Relaxed structures from a DFT study of these cases:
- tetrakis(dimethylamido)titanium adsorbed on a full inhibitor layer of acetylacetone (enol) (bound by Hacac + NH2* → C5H7O2* + NH3; 3.4 per nm²) on amorphous Si3N4 with 4.3 NH2 and 4.3 NH per nm²
- the reaction [C5H7O2]* + Ti(NMe2)4 → NMe2* + [C5H7O2]Ti(NMe2)3 (Ti(NMe2)4 = tetrakis(dimethylamido)titanium) at a full inhibitor layer of acetylacetone (enol) (bound by Hacac + NH2* → C5H7O2* + NH3; 3.4 per nm²) on amorphous Si3N4 with 4.3 NH2 and 4.3 NH per nm²
- the reaction N-H* + Ti(NMe2)4 → N-Ti(NMe2)3* + HNMe2 (Ti(NMe2)4 = tetrakis(dimethylamido)titanium) at a full inhibitor layer of acetylacetone (enol) (bound by Hacac + NH2* → C5H7O2* + NH3; 3.4 per nm²) on amorphous Si3N4 with 4.3 NH2 and 4.3 NH per nm²
- tetrakis(dimethylamido)titanium adsorbed on a full inhibitor layer of acetylacetone (enol) (bound by Hacac + NH2* → C5H7O2* + NH3; 3.4 per nm²), less one molecule per cell, on amorphous Si3N4 with 4.3 NH2 and 4.3 NH per nm²
- the reaction N-H* + Ti(NMe2)4 → N-Ti(NMe2)3* + HNMe2 (Ti(NMe2)4 = tetrakis(dimethylamido)titanium) at a full inhibitor layer of acetylacetone (enol) (bound by Hacac + NH2* → C5H7O2* + NH3; 3.4 per nm²), less one molecule per cell, on amorphous Si3N4 with 4.3 NH2 and 4.3 NH per nm²
- the reaction [C5H7O2]* + Ti(NMe2)4 → NMe2* + [C5H7O2]Ti(NMe2)3 (Ti(NMe2)4 = tetrakis(dimethylamido)titanium) at a full inhibitor layer of acetylacetone (enol) (bound by Hacac + NH2* → C5H7O2* + NH3; 3.4 per nm²), less one molecule per cell, on amorphous Si3N4 with 4.3 NH2 and 4.3 NH per nm²

They can include metastable forms and reference structures, such as a clean host or a free molecule. Learned potentials proposed many of the starting structures, and made any amorphous part.

A slab (C28H72N46O8Si31Ti), relaxed in r2SCAN+rVV10 with the first 39 atoms held:
186
Lattice="10.7284 0 0 0.5929 10.8538 0 0 0 32.5" pbc="T T F"
H 2.188 4.547 6
H 5.754 2.33 6.18
H 10.494 4.261 6.169
H 3.997 7.335 6.398
H 6.981 8.052 6.418
H 3.483 2.948 6.589
H 6.258 10.457 6.727
H 5.228 4.859 6.786
Si 1.007 4.577 6.898
H 1.956 8.568 7.009
H 10.335 1.802 7.179
N 3.734 6.919 7.282
Si 5.192 1.868 7.478
N 3.711 2.662 7.536
N 8.811 6.255 7.483
H 2.967 10.382 7.474
N 5.474 0.144 7.553
H 8.732 0.884 7.606
H 11.187 8.916 7.608
N 0.959 6.191 7.706
Si 7.428 7.49 7.714
N 8.138 0.096 7.828
Si 4.791 5.75 7.882
Si 2.231 7.385 7.867
N 10.335 8.554 8.019
N 1.193 3.546 8.275
Si 10.277 6.88 8.401
N 3.258 10.443 8.433
Si 10.619 2.415 8.501
N 6.178 6.616 8.522
Si 6.697 0.455 8.707
N 6.376 2.136 8.839
Si 2.889 3.427 8.774
Si 9.291 9.658 8.783
Si 8.696 4.95 8.914
N 7.897 8.588 8.904
N 9.094 3.269 8.985
N 3.942 4.813 9.137
N 2.371 7.853 9.543
Si 2.267 0.799 9.611
N 0.546 1.133 9.55
Si 3.489 9.264 9.635
Si 7.496 3.026 9.838
N 9.793 5.967 9.788
N 7.275 4.738 9.897
N 3.072 2.273 10.003
N 4.988 8.638 10.018
Si 6.647 8.919 10.043
Si 6.427 6.2 10.215
N 7.116 10.531 10.349
N 9.661 10.513 10.314
Si 3.93 5.101 10.824
N 3.434 10.571 10.801
Si 10.546 0.252 10.89
Si 1.964 7.078 11.11
N 7.054 7.583 11.088
N 5.015 6.293 11.244
N 2.313 5.345 11.323
N 7.776 2.436 11.45
Si 10.022 5.756 11.452
Si 8.443 10.346 11.514
Si 3.669 2.454 11.617
N 4.659 3.796 11.599
Si 4.705 7.956 11.633
N 0.98 9.678 11.63
N 11.105 7.056 11.743
N 10.511 4.111 11.784
N 3.04 7.991 12.143
N 4.758 1.273 12.2
N 10.509 1.359 12.246
Si 9.436 2.76 12.283
Si 1.416 4.232 12.34
Si 4.398 10.703 12.251
Si 10.652 8.569 12.436
N 8.967 8.863 12.371
Si 6.458 1.725 12.529
H 5.088 4.068 12.473
N 8.725 6.035 12.54
Si 7.926 7.519 12.523
N 2.228 2.713 12.589
N 5.298 9.284 12.596
N 7.429 0.395 12.917
Si 2.159 9.35 12.872
Si 1.285 1.374 13.196
H 8.53 5.295 13.209
N 2.958 10.835 13.299
H 5.313 9.087 13.599
O 6.225 2.851 13.742
H 7.749 10.661 13.697
H 3.659 5.98 13.792
N 9.051 3.192 13.877
O 1.172 4.859 13.892
O 6.97 7.588 13.904
N 0.878 8.78 13.885
H 3.75 4.251 14.207
H 9.746 3.706 14.417
H 8.648 2.481 14.471
H 6.234 5.217 14.453
C 3.446 5.238 14.567
H 0.997 8.101 14.626
H 9.522 0.015 14.8
O 0.795 1.627 14.762
C 1.995 5.204 14.876
C 6.365 3.162 15.023
O 4.361 8.146 15.015
H 9.257 8.58 14.982
O 5.659 0.258 15.057
H 3.457 1.693 15.099
H 9.25 6.823 15.087
C 7.328 7.736 15.186
C 6.628 4.608 15.266
H 7.709 4.769 15.323
H 4.023 5.488 15.451
C 8.782 7.729 15.477
C 1.518 1.227 15.837
C 9.359 0.165 15.87
H 9.279 1.24 16.033
C 2.842 1.88 15.983
O 9.996 4.841 16.018
C 5.909 0.909 16.074
C 6.276 2.303 16.077
H 2.705 2.961 16.081
C 1.536 5.51 16.123
C 4.972 8.004 16.074
H 6.198 4.934 16.212
C 6.409 7.873 16.181
H 9.033 10.519 16.17
H 8.985 7.812 16.541
C 10.912 5.4 16.625
C 1.051 0.302 16.703
C 11.102 10.444 16.651
H 2.281 5.864 16.823
H 3.365 1.51 16.861
H 6.426 2.764 17.045
H 6.821 7.901 17.183
H 3.18 8.287 17.227
O 10.961 9.401 17.29
C 5.788 0.252 17.433
C 4.203 7.942 17.377
H 1.707 0.004 17.513
H 5.467 10.513 17.454
H 7.217 10.416 17.574
H 4.183 6.905 17.731
H 9.182 3.307 17.807
H 10.833 7.103 17.918
C 10.666 6.022 17.977
H 10.15 1.877 18.171
H 4.688 8.521 18.166
H 5.789 0.969 18.253
H 8.387 1.787 18.284
H 9.646 5.821 18.298
C 9.258 2.436 18.475
H 1.417 3.37 18.45
H 3.086 2.837 18.695
H 0.637 5.63 18.719
C 2.207 3.269 19.197
H 9.707 9.735 19.395
H 2.5 4.282 19.526
H 1.397 9.334 19.482
H 8.081 4.5 19.743
N 9.345 2.817 19.868
H 7.265 2.993 20.185
N 1.778 2.447 20.298
C 8.2 3.566 20.313
H 8.421 0.182 20.394
C 1.426 9.867 20.443
C 9.788 10.264 20.355
N 10.508 0.001 20.52
H 2.404 10.344 20.543
H 3.668 1.602 20.731
Ti 10.73 1.878 20.787
C 2.86 2.172 21.217
H 1.33 9.118 21.244
H 9.576 9.537 21.155
H 8.296 3.82 21.37
H 3.309 3.098 21.611
H 2.507 1.586 22.071
H 0.52 4.117 22.361
N 10.459 2.193 22.65
C 10.852 3.488 23.163
H 9.665 0.358 23.253
H 10.001 4.02 23.614
C 9.948 1.321 23.679
H 0.901 3.4 23.937
H 9.064 1.755 24.17
H 10.696 1.141 24.467

A slab (C28H72N46O8Si31Ti), relaxed in r2SCAN+rVV10 with the first 39 atoms held:
186
Lattice="10.7284 0 0 0.5929 10.8538 0 0 0 32.5" pbc="T T F"
H 2.188 4.547 6
H 5.754 2.33 6.18
H 10.494 4.261 6.169
H 3.997 7.335 6.398
H 6.981 8.052 6.418
H 3.483 2.948 6.589
H 6.258 10.457 6.727
H 5.228 4.859 6.786
Si 1.007 4.577 6.898
H 1.956 8.568 7.009
H 10.335 1.802 7.179
N 3.734 6.919 7.282
Si 5.192 1.868 7.478
N 3.711 2.662 7.536
N 8.811 6.255 7.483
H 2.967 10.382 7.474
N 5.474 0.144 7.553
H 8.732 0.884 7.606
H 11.187 8.916 7.608
N 0.959 6.191 7.706
Si 7.428 7.49 7.714
N 8.138 0.096 7.828
Si 4.791 5.75 7.882
Si 2.231 7.385 7.867
N 10.335 8.554 8.019
N 1.193 3.546 8.275
Si 10.277 6.88 8.401
N 3.258 10.443 8.433
Si 10.619 2.415 8.501
N 6.178 6.616 8.522
Si 6.697 0.455 8.707
N 6.376 2.136 8.839
Si 2.889 3.427 8.774
Si 9.291 9.658 8.783
Si 8.696 4.95 8.914
N 7.897 8.588 8.904
N 9.094 3.269 8.985
N 3.942 4.813 9.137
N 2.371 7.853 9.543
Si 2.265 0.798 9.612
N 0.545 1.133 9.551
Si 3.489 9.264 9.636
Si 7.496 3.025 9.839
N 9.794 5.967 9.787
N 7.275 4.738 9.897
N 3.07 2.273 10.003
N 4.987 8.639 10.018
Si 6.646 8.919 10.043
Si 6.427 6.2 10.215
N 7.116 10.531 10.348
N 9.661 10.512 10.314
Si 3.93 5.101 10.824
N 3.433 10.571 10.802
Si 10.545 0.253 10.892
Si 1.964 7.078 11.11
N 7.054 7.583 11.087
N 5.015 6.293 11.244
N 2.313 5.345 11.322
N 7.776 2.435 11.45
Si 10.025 5.755 11.451
Si 8.443 10.345 11.513
Si 3.669 2.453 11.615
N 4.658 3.796 11.598
Si 4.705 7.955 11.634
N 0.98 9.679 11.633
N 11.105 7.056 11.743
N 10.512 4.109 11.781
N 3.04 7.991 12.144
N 4.758 1.271 12.193
N 10.509 1.359 12.248
Si 9.435 2.76 12.282
Si 1.417 4.229 12.336
Si 4.398 10.703 12.254
Si 10.652 8.569 12.438
N 8.968 8.862 12.373
Si 6.455 1.722 12.528
H 5.092 4.065 12.47
N 8.727 6.032 12.538
Si 7.928 7.516 12.52
N 2.228 2.71 12.591
N 5.299 9.283 12.594
N 7.431 0.394 12.915
Si 2.159 9.351 12.873
Si 1.284 1.372 13.2
H 8.527 5.288 13.202
N 2.959 10.834 13.304
H 5.332 9.092 13.598
O 6.226 2.857 13.734
H 7.748 10.654 13.69
H 3.668 5.975 13.766
N 9.051 3.202 13.875
O 1.175 4.859 13.887
O 6.975 7.579 13.902
N 0.878 8.78 13.887
H 3.757 4.248 14.187
H 9.755 3.704 14.414
H 8.64 2.497 14.47
C 3.457 5.237 14.544
H 6.241 5.199 14.505
H 1 8.094 14.622
H 9.505 0.028 14.829
O 0.781 1.624 14.763
C 2.008 5.205 14.863
O 5.6 0.248 14.976
C 6.364 3.133 15.026
O 4.376 8.129 15.021
H 9.258 8.547 15.015
H 9.27 6.786 15.061
H 3.442 1.721 15.159
C 7.337 7.68 15.188
C 6.629 4.571 15.306
H 7.71 4.733 15.374
H 4.039 5.488 15.424
C 8.792 7.674 15.479
C 9.324 0.179 15.895
C 1.485 1.254 15.859
C 5.92 0.848 16.006
C 2.801 1.924 16.021
H 9.223 1.254 16.055
C 6.284 2.242 16.052
H 2.649 3.005 16.084
O 10.026 4.809 16.054
C 1.561 5.511 16.113
C 4.984 7.971 16.078
C 6.416 7.785 16.184
H 9.004 10.521 16.192
H 6.192 4.874 16.256
H 8.99 7.723 16.546
C 10.947 5.384 16.637
C 1.009 0.348 16.74
C 11.062 10.49 16.705
H 2.315 5.867 16.803
H 3.308 1.587 16.923
H 6.459 2.661 17.036
H 6.825 7.769 17.188
H 3.193 8.271 17.228
H 6.934 10.006 17.222
C 5.886 0.135 17.333
C 4.226 7.966 17.388
O 10.91 9.48 17.395
H 1.661 0.069 17.559
H 5.434 10.824 17.611
H 4.248 6.959 17.821
H 8.858 3.187 17.904
H 10.914 7.086 17.941
C 10.724 6.009 17.992
H 6.372 0.687 18.136
H 4.703 8.622 18.12
H 9.704 5.827 18.324
H 9.227 1.546 18.472
H 0.696 5.596 18.724
C 9.179 2.594 18.773
H 8.736 9.038 18.884
H 4.219 1.978 19.008
H 10.202 2.925 19.017
H 5.519 3.151 19.299
H 7.793 4.773 19.527
H 7.198 9.352 19.725
H 10.774 10.236 19.657
C 4.849 2.44 19.785
N 8.281 2.753 19.896
C 8.28 9.279 19.856
C 8.185 4.126 20.329
H 4.17 3.002 20.447
N 8.805 10.517 20.378
N 5.605 1.458 20.514
H 8.486 8.437 20.534
H 4.773 10.748 20.457
H 9.165 4.535 20.623
C 10.242 10.479 20.586
H 10.013 0.6 20.936
Ti 7.473 1.332 20.9
C 4.764 0.489 21.18
H 7.515 4.219 21.188
H 10.523 9.732 21.344
H 5.962 10.645 21.769
H 4.048 0.968 21.864
N 7.627 1.619 22.802
H 6.068 3.025 22.801
H 9.135 0.213 23.198
C 6.792 2.58 23.488
C 8.535 0.963 23.714
H 7.383 3.396 23.931
H 9.224 1.679 24.19
H 6.228 2.109 24.308
H 7.991 0.454 24.525

A slab (C28H72N46O8Si31Ti), relaxed in r2SCAN+rVV10 with the first 39 atoms held:
186
Lattice="10.7284 0 0 0.5929 10.8538 0 0 0 32.5" pbc="T T F"
H 2.188 4.547 6
H 5.754 2.33 6.18
H 10.494 4.261 6.169
H 3.997 7.335 6.398
H 6.981 8.052 6.418
H 3.483 2.948 6.589
H 6.258 10.457 6.727
H 5.228 4.859 6.786
Si 1.007 4.577 6.898
H 1.956 8.568 7.009
H 10.335 1.802 7.179
N 3.734 6.919 7.282
Si 5.192 1.868 7.478
N 3.711 2.662 7.536
N 8.811 6.255 7.483
H 2.967 10.382 7.474
N 5.474 0.144 7.553
H 8.732 0.884 7.606
H 11.187 8.916 7.608
N 0.959 6.191 7.706
Si 7.428 7.49 7.714
N 8.138 0.096 7.828
Si 4.791 5.75 7.882
Si 2.231 7.385 7.867
N 10.335 8.554 8.019
N 1.193 3.546 8.275
Si 10.277 6.88 8.401
N 3.258 10.443 8.433
Si 10.619 2.415 8.501
N 6.178 6.616 8.522
Si 6.697 0.455 8.707
N 6.376 2.136 8.839
Si 2.889 3.427 8.774
Si 9.291 9.658 8.783
Si 8.696 4.95 8.914
N 7.897 8.588 8.904
N 9.094 3.269 8.985
N 3.942 4.813 9.137
N 2.371 7.853 9.543
N 0.545 1.134 9.55
Si 2.265 0.798 9.612
Si 3.489 9.264 9.636
Si 7.497 3.025 9.837
N 9.793 5.967 9.787
N 7.276 4.738 9.898
N 3.068 2.274 10.004
N 4.988 8.64 10.018
Si 6.647 8.92 10.044
Si 6.427 6.2 10.216
N 7.118 10.531 10.348
N 9.663 10.513 10.312
Si 3.929 5.1 10.824
N 3.432 10.57 10.803
Si 10.546 0.254 10.891
Si 1.965 7.078 11.111
N 7.051 7.585 11.092
N 5.014 6.292 11.245
N 2.312 5.345 11.324
N 7.779 2.43 11.445
Si 10.025 5.755 11.451
Si 8.446 10.346 11.511
Si 3.667 2.453 11.617
N 4.654 3.795 11.596
Si 4.707 7.956 11.634
N 0.982 9.68 11.63
N 11.106 7.056 11.743
N 10.511 4.109 11.781
N 3.041 7.99 12.145
N 4.757 1.27 12.19
N 10.509 1.358 12.248
Si 9.434 2.759 12.281
Si 1.415 4.228 12.339
Si 4.398 10.703 12.255
Si 10.655 8.57 12.435
N 8.972 8.864 12.367
Si 6.455 1.719 12.522
H 5.095 4.061 12.466
N 8.727 6.034 12.538
Si 7.932 7.52 12.523
N 2.227 2.71 12.596
N 5.297 9.282 12.599
N 7.431 0.393 12.914
Si 2.16 9.353 12.871
Si 1.282 1.372 13.205
H 8.535 5.294 13.208
N 2.959 10.835 13.306
H 5.319 9.086 13.603
O 6.228 2.871 13.705
H 3.643 6.004 13.749
H 7.753 10.658 13.693
N 9.047 3.201 13.874
O 1.168 4.857 13.891
O 6.999 7.601 13.916
N 0.879 8.782 13.886
H 3.761 4.284 14.195
H 9.753 3.699 14.415
H 6.319 5.228 14.351
H 8.636 2.495 14.468
C 3.446 5.274 14.539
H 1.002 8.094 14.618
O 0.762 1.615 14.764
H 9.502 0.087 14.85
C 1.998 5.221 14.862
O 5.595 0.325 14.973
C 6.358 3.191 14.985
O 4.41 8.155 15.048
H 9.327 8.543 14.978
H 9.278 6.785 15.084
H 3.407 1.738 15.193
C 6.627 4.637 15.213
C 7.377 7.742 15.195
H 7.699 4.788 15.376
H 4.026 5.549 15.413
C 8.834 7.704 15.475
C 9.282 0.191 15.914
C 1.449 1.257 15.875
C 5.834 0.954 16.008
C 6.24 2.337 16.038
H 9.148 1.258 16.11
C 2.758 1.937 16.05
H 2.597 3.018 16.106
O 10.029 4.772 16.083
H 6.109 4.994 16.1
C 1.553 5.521 16.114
C 5.031 8.014 16.101
C 6.471 7.895 16.198
H 8.964 10.503 16.16
H 9.042 7.784 16.539
C 10.951 5.351 16.659
C 0.962 0.365 16.765
H 2.305 5.892 16.798
C 11.008 10.513 16.75
H 3.258 1.609 16.959
H 6.377 2.79 17.014
H 6.891 7.922 17.196
C 5.665 0.283 17.347
H 3.252 8.281 17.276
H 5.375 10.499 17.315
C 4.274 7.928 17.408
O 10.843 9.533 17.477
H 7.121 10.489 17.526
H 1.607 0.106 17.597
H 4.254 6.881 17.736
H 4.617 4.103 17.832
H 6.756 5.409 18.028
C 10.747 5.931 18.038
H 10.864 7.02 18.003
H 5.601 0.989 18.177
H 4.771 8.484 18.206
H 8.072 1.963 18.35
H 9.511 2.987 18.25
H 9.754 5.677 18.405
H 0.777 5.554 18.729
H 9.636 1.321 18.863
C 9.006 2.222 18.861
C 4.651 3.97 18.927
H 4.173 3.013 19.148
C 6.668 5.249 19.113
N 6.002 4.004 19.432
H 4.027 4.766 19.366
H 7.681 5.259 19.524
H 6.13 6.119 19.526
H 6.735 9.973 19.879
N 8.74 2.679 20.212
H 8.342 10.671 20.162
H 4.121 0.549 20.418
H 10.53 3.774 20.445
C 7.33 10.597 20.564
N 6.157 1.053 20.723
Ti 6.9 2.809 20.667
C 9.944 2.985 20.943
H 10.598 2.104 21.024
C 4.782 1.009 21.17
H 4.404 2.02 21.367
H 7.379 10.061 21.523
H 6.892 5.54 21.822
H 9.698 3.324 21.95
H 4.674 0.434 22.101
N 6.844 3.532 22.437
C 6.827 4.946 22.735
H 5.906 5.239 23.261
H 6.765 1.666 23.39
H 7.673 5.228 23.38
C 6.767 2.728 23.637
H 5.856 2.95 24.214
H 7.623 2.92 24.301

A slab (C20H48N42O8Si31), relaxed in r2SCAN+rVV10 with the first 39 atoms held:
149
Lattice="10.7284 0 0 0.5929 10.8538 0 0 0 27.5" pbc="T T F"
H 2.188 4.547 6
H 5.754 2.33 6.18
H 10.494 4.261 6.169
H 3.997 7.335 6.398
H 6.981 8.052 6.417
H 3.483 2.948 6.589
H 6.258 10.457 6.727
H 5.228 4.859 6.786
Si 1.007 4.577 6.898
H 1.956 8.568 7.009
H 10.335 1.802 7.178
N 3.734 6.919 7.282
Si 5.192 1.868 7.478
N 3.711 2.662 7.536
N 8.811 6.255 7.483
H 2.967 10.382 7.474
N 5.474 0.144 7.553
H 8.732 0.884 7.605
H 11.187 8.916 7.608
N 0.959 6.191 7.706
Si 7.428 7.49 7.714
N 8.138 0.096 7.828
Si 4.791 5.75 7.882
Si 2.231 7.385 7.867
N 10.335 8.554 8.019
N 1.193 3.546 8.275
Si 10.277 6.88 8.401
N 3.258 10.443 8.433
Si 10.619 2.415 8.501
N 6.178 6.616 8.522
Si 6.697 0.455 8.707
N 6.376 2.136 8.839
Si 2.889 3.427 8.774
Si 9.291 9.658 8.783
Si 8.696 4.95 8.914
N 7.897 8.588 8.904
N 9.094 3.269 8.985
N 3.942 4.813 9.137
N 2.371 7.853 9.543
Si 2.266 0.798 9.612
N 0.546 1.134 9.55
Si 3.489 9.264 9.636
Si 7.496 3.026 9.838
N 9.793 5.967 9.787
N 7.275 4.739 9.897
N 3.071 2.273 10.004
N 4.987 8.639 10.018
Si 6.647 8.919 10.044
Si 6.426 6.2 10.215
N 7.116 10.531 10.348
N 9.661 10.514 10.313
Si 3.929 5.101 10.824
N 3.434 10.571 10.802
Si 10.547 0.252 10.89
Si 1.963 7.078 11.11
N 7.053 7.584 11.088
N 5.014 6.293 11.245
N 2.311 5.344 11.321
N 7.775 2.435 11.449
Si 10.023 5.755 11.451
Si 8.444 10.347 11.512
Si 3.668 2.453 11.617
N 4.656 3.796 11.6
Si 4.704 7.956 11.633
N 0.982 9.677 11.627
N 11.105 7.056 11.744
N 10.509 4.108 11.78
N 3.039 7.991 12.144
N 4.758 1.272 12.196
N 10.51 1.357 12.247
Si 9.436 2.757 12.282
Si 1.414 4.228 12.335
Si 4.399 10.703 12.254
Si 10.653 8.571 12.435
N 8.969 8.863 12.368
Si 6.457 1.723 12.528
H 5.087 4.066 12.473
N 8.726 6.033 12.539
Si 7.929 7.519 12.521
N 2.227 2.711 12.592
N 5.298 9.282 12.597
N 7.432 0.395 12.916
Si 2.159 9.353 12.872
Si 1.283 1.372 13.203
H 8.529 5.294 13.208
N 2.959 10.835 13.304
H 5.318 9.086 13.601
O 6.227 2.857 13.735
H 7.75 10.658 13.693
H 3.651 5.993 13.761
N 9.053 3.186 13.878
O 1.167 4.86 13.884
O 6.984 7.589 13.908
N 0.875 8.788 13.885
H 3.749 4.269 14.195
H 9.748 3.703 14.414
H 8.667 2.466 14.473
H 6.245 5.21 14.473
C 3.443 5.259 14.545
H 0.991 8.114 14.631
O 0.777 1.621 14.764
H 9.5 0.117 14.881
C 1.993 5.219 14.859
O 5.611 0.265 15
C 6.367 3.151 15.02
O 4.387 8.14 15.028
H 9.283 8.567 14.978
H 9.273 6.809 15.076
H 3.44 1.739 15.169
C 7.353 7.726 15.188
C 6.637 4.592 15.28
H 7.718 4.75 15.34
H 4.022 5.52 15.424
C 8.809 7.716 15.472
C 1.485 1.256 15.861
C 9.323 0.18 15.957
C 5.854 0.895 16.032
C 2.791 1.945 16.024
O 10.007 4.808 16.028
C 6.261 2.277 16.061
H 2.624 3.025 16.068
C 1.538 5.522 16.107
C 5 7.983 16.083
H 9.194 1.237 16.201
H 6.205 4.911 16.227
C 6.438 7.855 16.188
H 9.017 10.477 16.213
H 9.017 7.794 16.536
C 10.925 5.37 16.628
C 1.026 0.34 16.739
C 11.084 10.467 16.72
H 2.284 5.886 16.801
H 3.293 1.628 16.936
H 6.409 2.72 17.038
H 6.849 7.867 17.189
H 3.213 8.247 17.249
H 5.381 10.453 17.339
C 5.68 0.223 17.375
C 4.234 7.892 17.386
O 10.962 9.44 17.384
H 1.688 0.068 17.552
H 7.126 10.419 17.557
H 4.21 6.846 17.71
C 10.698 5.948 18.003
H 10.856 7.031 17.978
H 5.611 0.932 18.199
H 4.727 8.446 18.187
H 9.686 5.727 18.336
H 0.69 5.538 18.715

A slab (C20H48N42O8Si31), relaxed in r2SCAN+rVV10 with the first 39 atoms held:
149
Lattice="10.7284 0 0 0.5929 10.8538 0 0 0 27.5" pbc="T T F"
H 2.188 4.547 6
H 5.754 2.33 6.18
H 10.494 4.261 6.169
H 3.997 7.335 6.398
H 6.981 8.052 6.417
H 3.483 2.948 6.589
H 6.258 10.457 6.727
H 5.228 4.859 6.786
Si 1.007 4.577 6.898
H 1.956 8.568 7.009
H 10.335 1.802 7.178
N 3.734 6.919 7.282
Si 5.192 1.868 7.478
N 3.711 2.662 7.536
N 8.811 6.255 7.483
H 2.967 10.382 7.474
N 5.474 0.144 7.553
H 8.732 0.884 7.605
H 11.187 8.916 7.608
N 0.959 6.191 7.706
Si 7.428 7.49 7.714
N 8.138 0.096 7.828
Si 4.791 5.75 7.882
Si 2.231 7.385 7.867
N 10.335 8.554 8.019
N 1.193 3.546 8.275
Si 10.277 6.88 8.401
N 3.258 10.443 8.433
Si 10.619 2.415 8.501
N 6.178 6.616 8.522
Si 6.697 0.455 8.707
N 6.376 2.136 8.839
Si 2.889 3.427 8.774
Si 9.291 9.658 8.783
Si 8.696 4.95 8.914
N 7.897 8.588 8.904
N 9.094 3.269 8.985
N 3.942 4.813 9.137
N 2.371 7.853 9.543
Si 2.266 0.798 9.611
N 0.545 1.133 9.55
Si 3.489 9.265 9.635
Si 7.496 3.026 9.837
N 9.793 5.967 9.787
N 7.275 4.739 9.896
N 3.071 2.273 10.003
N 4.988 8.639 10.015
Si 6.646 8.92 10.043
Si 6.427 6.2 10.215
N 7.115 10.532 10.348
N 9.662 10.513 10.314
Si 3.93 5.1 10.824
N 3.431 10.571 10.801
Si 10.547 0.252 10.892
Si 1.964 7.078 11.111
N 7.053 7.585 11.088
N 5.016 6.292 11.245
N 2.313 5.344 11.323
N 7.776 2.434 11.448
Si 10.023 5.755 11.451
Si 8.444 10.346 11.513
Si 3.668 2.453 11.618
N 4.658 3.794 11.597
Si 4.706 7.956 11.631
N 0.983 9.677 11.629
N 11.105 7.056 11.745
N 10.51 4.109 11.781
N 3.041 7.991 12.144
N 4.758 1.271 12.196
N 10.511 1.357 12.249
Si 9.437 2.758 12.284
Si 1.415 4.229 12.338
Si 4.399 10.702 12.252
Si 10.654 8.57 12.437
N 8.97 8.864 12.372
Si 6.456 1.723 12.525
H 5.087 4.065 12.472
N 8.724 6.033 12.537
Si 7.929 7.519 12.522
N 2.229 2.712 12.592
N 5.301 9.283 12.592
N 7.427 0.393 12.917
Si 2.16 9.352 12.873
Si 1.285 1.372 13.204
H 8.534 5.295 13.21
N 2.962 10.835 13.302
H 5.32 9.083 13.596
O 6.216 2.85 13.734
H 7.753 10.659 13.698
H 3.628 6.038 13.769
N 9.05 3.19 13.878
O 1.163 4.855 13.889
O 6.983 7.594 13.906
N 0.878 8.785 13.886
H 3.756 4.311 14.188
H 9.749 3.697 14.419
H 6.234 5.218 14.415
H 8.652 2.475 14.472
C 3.433 5.294 14.546
H 0.993 8.114 14.635
O 0.79 1.62 14.768
H 9.512 0.095 14.882
C 1.985 5.228 14.864
C 6.366 3.171 15.011
O 4.391 8.176 15.012
H 9.29 8.525 15.008
O 5.662 0.264 15.074
H 9.257 6.764 15.078
H 3.468 1.711 15.154
C 6.612 4.621 15.244
C 7.346 7.706 15.191
H 7.69 4.79 15.331
H 4.01 5.557 15.426
C 8.801 7.671 15.484
C 1.509 1.246 15.856
C 9.345 0.166 15.959
C 2.821 1.929 16.008
H 2.661 3.01 16.047
C 5.98 0.91 16.075
C 6.309 2.313 16.067
O 10.012 4.763 16.057
C 1.531 5.522 16.114
C 4.995 8.03 16.074
H 9.221 1.226 16.195
H 6.154 4.954 16.174
C 6.427 7.842 16.185
H 9.042 10.465 16.23
H 9.002 7.73 16.55
C 10.925 5.344 16.646
C 1.053 0.33 16.734
C 11.111 10.454 16.716
H 2.274 5.902 16.804
H 3.325 1.614 16.92
H 6.485 2.775 17.031
H 6.835 7.834 17.189
H 3.196 8.338 17.207
H 6.94 10.083 17.343
C 5.974 0.247 17.435
C 4.229 8.037 17.378
O 10.993 9.421 17.371
H 1.719 0.052 17.542
H 4.939 0.185 17.784
H 4.248 7.033 17.817
C 10.703 5.913 18.026
H 10.884 6.993 18.017
H 4.698 8.699 18.109
H 6.555 0.796 18.175
H 9.686 5.706 18.355
H 0.684 5.476 18.734
